K2Li2MgZnTe4 (Cm)

This crystal was derived from NaLiZnTe2 (P3m1; itself a constructed crystal) by replacing Na by K, then replacing 50% of the Zn by Mg in an ordered pattern.

How was it computed?
The geometry is from r2SCAN (our DFT code, 500 eV cutoff) under symmetry constraints. Single-point runs followed with the hybrid HSE06 (our DFT code). Values from PBEsol (our DFT code) follow a separate relaxation.

Computing times, on virtual CPUs of a shared AMD EPYC server
Method | k-points | One run
r2SCAN (our DFT code) | 5×5×5 | 2.5 min on 1 CPU
PBEsol (our DFT code) | 5×5×5 | 1.8 min on 1 CPU
LAK (VASP) | 5×5×5 | not given
TASK (VASP) | 5×5×5 | not given
HSE06 (our DFT code) | 3×3×3 | 57 s on 2 CPUs
DD-r2SCANH (our DFT code) | 3×3×3 | 91 s on 2 CPUs
One run is the wall time to compute the 10-atom cell from scratch, at fixed geometry with those k-points, plus any analysis of its bands, orbitals and charges, which differs between methods. One run of DD-r2SCANH (our DFT code) leaves out the run for its permittivity.

Spin-orbit coupling is left out of the properties listed below, though the crystal holds Te.

Where are the atoms?
{"space_group": "Cm (No. 8)", "abc_angstrom": [18.472, 4.598, 7.968], "angles": [90, 115.54, 90], "sites": [["Li", "2a", 0.1689, 0, 0.8349], ["Li", "2a", 0.6698, 0, 0.3369], ["K", "2a", 0.9939, 0, 0.9925], ["K", "2a", 0.4934, 0, 0.4952], ["Mg", "2a", 0.7889, 0, 0.1219], ["Zn", "2a", 0.2854, 0, 0.6195], ["Te", "2a", 0.3471, 0, 0.0041], ["Te", "2a", 0.8446, 0, 0.5205], ["Te", "2a", 0.6255, 0, 0.9587], ["Te", "2a", 0.1287, 0, 0.4619]]}

What does the calculation predict?
Property | r2SCAN | HSE06 | PBEsol
Band gap (eV) | 1.63 | 2.01 | 1.13
Formation energy (eV/atom) | −1.095 | n/a | −0.896
Volume per atom (Å³) | 30.53 | n/a | 29.67
Mean static permittivity | 8.6 | n/a | n/a

In r2SCAN the gap is direct in this ordered cell; the valence edge is mainly Te p. The hybrid DD-r2SCANH in our DFT code disagrees on the band gap, giving 2.71 eV. TASK in the program VASP disagrees on the band gap, giving 2.55 eV.

What is known of its stability?
At 0 K, r2SCAN finds no imaginary vibration at the zone centre.